Relaxed surfaces of GeCo3Fe2 (P-3m1)

Miller indices refer to the conventional cell with roughly a = 4.0 Å, c = 4.9 Å. A slab's termination, or an adsorbate's site, needn't be the most stable one. Unless it was free, the lattice is the bulk crystal's, which may come from another functional.

A (10-12) slab (12 Co, 8 Fe and 4 Ge atoms, net moment 39.7 μB), relaxed in RPBE:
24
Lattice="4.0845 0 0 0 8.6754 0 0 0 20.3141" pbc="T T F"
Ge 0 2.886 6.943
Fe 0 5.808 7.081
Fe 0 8.673 7.103
Co 2.042 1.489 7.211
Co 2.042 4.338 7.218
Co 2.042 7.232 7.216
Co 0 1.486 9.142
Co 0 4.348 9.116
Fe 2.042 5.785 9.11
Co 0 7.228 9.114
Ge 2.042 0.038 9.157
Fe 2.042 2.911 9.156
Fe 0 0.049 11.204
Co 2.042 1.486 11.199
Fe 0 2.923 11.158
Co 2.042 4.348 11.172
Ge 0 5.796 11.157
Co 2.042 7.281 11.2
Co 0 1.496 13.096
Co 0 4.346 13.103
Co 0 7.277 13.099
Fe 2.042 0.026 13.233
Fe 2.042 5.836 13.211
Ge 2.042 2.948 13.372

A (10-12) slab with O added as an adsorbate (24 Co, 16 Fe, 8 Ge and 1 O atoms, net moment 80.4 μB), relaxed in RPBE with the first 24 atoms held:
49
Lattice="8.169 0 0 0 8.6754 0 0 0 20.3141" pbc="T T F"
Ge 0 2.886 5.693
Ge 4.085 2.886 5.693
Fe 0 5.808 5.831
Fe 4.085 5.808 5.831
Fe 0 8.673 5.853
Fe 4.085 8.673 5.853
Co 2.042 1.489 5.961
Co 6.127 1.489 5.961
Co 2.042 4.338 5.968
Co 6.127 4.338 5.968
Co 2.042 7.232 5.966
Co 6.127 7.232 5.966
Ge 2.042 0.038 7.907
Ge 6.127 0.038 7.907
Co 0 1.486 7.892
Co 4.085 1.486 7.892
Fe 2.042 2.911 7.906
Fe 6.127 2.911 7.906
Co 0 4.348 7.866
Co 4.085 4.348 7.866
Fe 2.042 5.785 7.86
Fe 6.127 5.785 7.86
Co 0 7.228 7.864
Co 4.085 7.228 7.864
Co 2.042 1.493 9.936
Co 6.127 1.48 9.946
Fe 4.093 2.924 9.892
Fe 8.161 2.924 9.892
Co 2.042 4.35 9.915
Co 6.127 4.352 9.918
Ge 0.006 5.805 9.919
Ge 4.078 5.805 9.919
Co 2.042 7.282 9.941
Fe 0.006 0.042 9.965
Fe 4.079 0.042 9.965
Co 6.127 7.278 9.977
Co 4.09 1.519 11.838
Co 8.163 1.519 11.838
Co 4.086 4.329 11.846
Co 8.168 4.329 11.846
Co 0.002 7.28 11.917
Co 4.083 7.28 11.917
Fe 6.127 0.03 11.98
Fe 2.042 0.15 12.01
Fe 2.042 5.714 12
Fe 6.127 5.828 11.958
Ge 2.042 2.938 12.094
Ge 6.127 2.953 12.128
O 2.042 7.265 13.046

A (10-12) slab with O added as an adsorbate (24 Co, 16 Fe, 8 Ge and 1 O atoms, net moment 79.8 μB), relaxed in RPBE with the first 24 atoms held:
49
Lattice="8.169 0 0 0 8.6754 0 0 0 20.3141" pbc="T T F"
Ge 0 2.886 5.693
Ge 4.085 2.886 5.693
Fe 0 5.808 5.831
Fe 4.085 5.808 5.831
Fe 0 8.673 5.853
Fe 4.085 8.673 5.853
Co 2.042 1.489 5.961
Co 6.127 1.489 5.961
Co 2.042 4.338 5.968
Co 6.127 4.338 5.968
Co 2.042 7.232 5.966
Co 6.127 7.232 5.966
Ge 2.042 0.038 7.907
Ge 6.127 0.038 7.907
Co 0 1.486 7.892
Co 4.085 1.486 7.892
Fe 2.042 2.911 7.906
Fe 6.127 2.911 7.906
Co 0 4.348 7.866
Co 4.085 4.348 7.866
Fe 2.042 5.785 7.86
Fe 6.127 5.785 7.86
Co 0 7.228 7.864
Co 4.085 7.228 7.864
Fe 0.008 0.051 9.943
Co 2.038 1.481 9.95
Co 6.131 1.483 9.944
Fe 0.001 2.924 9.904
Fe 4.086 2.921 9.887
Co 6.128 4.344 9.918
Co 2.044 4.36 9.93
Ge 0.011 5.79 9.898
Ge 4.086 5.805 9.921
Fe 4.081 0.043 9.964
Co 2.042 7.28 9.955
Co 6.127 7.274 9.954
Co 0.024 1.488 11.842
Co 4.098 1.535 11.829
Co 4.095 4.3 11.834
Co 8.106 7.271 11.834
Co 0.028 4.358 11.851
Co 4.176 7.269 11.897
Fe 6.134 0.044 11.978
Fe 2.056 0.056 12.042
Fe 6.138 5.808 11.953
Ge 2.039 2.939 12.1
Ge 6.162 2.948 12.121
Fe 2.064 5.797 12.054
O 2.675 7.266 13.083

A (10-12) slab (24 Co, 16 Fe and 8 Ge atoms, net moment 80 μB), relaxed in RPBE with the first 24 atoms held:
48
Lattice="8.169 0 0 0 8.6754 0 0 0 20.3141" pbc="T T F"
Ge 0 2.886 5.693
Ge 4.085 2.886 5.693
Fe 0 5.808 5.831
Fe 4.085 5.808 5.831
Fe 0 8.673 5.853
Fe 4.085 8.673 5.853
Co 2.042 1.489 5.961
Co 6.127 1.489 5.961
Co 2.042 4.338 5.968
Co 6.127 4.338 5.968
Co 2.042 7.232 5.966
Co 6.127 7.232 5.966
Ge 2.042 0.038 7.907
Ge 6.127 0.038 7.907
Co 0 1.486 7.892
Co 4.085 1.486 7.892
Fe 2.042 2.911 7.906
Fe 6.127 2.911 7.906
Co 0 4.348 7.866
Co 4.085 4.348 7.866
Fe 2.042 5.785 7.86
Fe 6.127 5.785 7.86
Co 0 7.228 7.864
Co 4.085 7.228 7.864
Co 2.048 1.486 9.948
Co 6.132 1.486 9.948
Fe 0.006 2.922 9.908
Fe 4.089 2.922 9.907
Co 2.048 4.348 9.923
Co 6.132 4.347 9.922
Ge 0.006 5.795 9.906
Ge 4.09 5.796 9.907
Fe 0.006 0.049 9.953
Fe 4.09 0.047 9.954
Co 2.048 7.279 9.952
Co 6.133 7.28 9.952
Co 0.01 1.495 11.848
Co 4.093 1.497 11.847
Co 0.005 7.279 11.85
Co 0.011 4.344 11.856
Co 4.093 4.341 11.855
Co 4.099 7.278 11.852
Fe 2.052 0.027 11.982
Fe 6.135 0.026 11.982
Fe 2.053 5.835 11.963
Fe 6.136 5.835 11.961
Ge 2.051 2.948 12.125
Ge 6.137 2.948 12.119
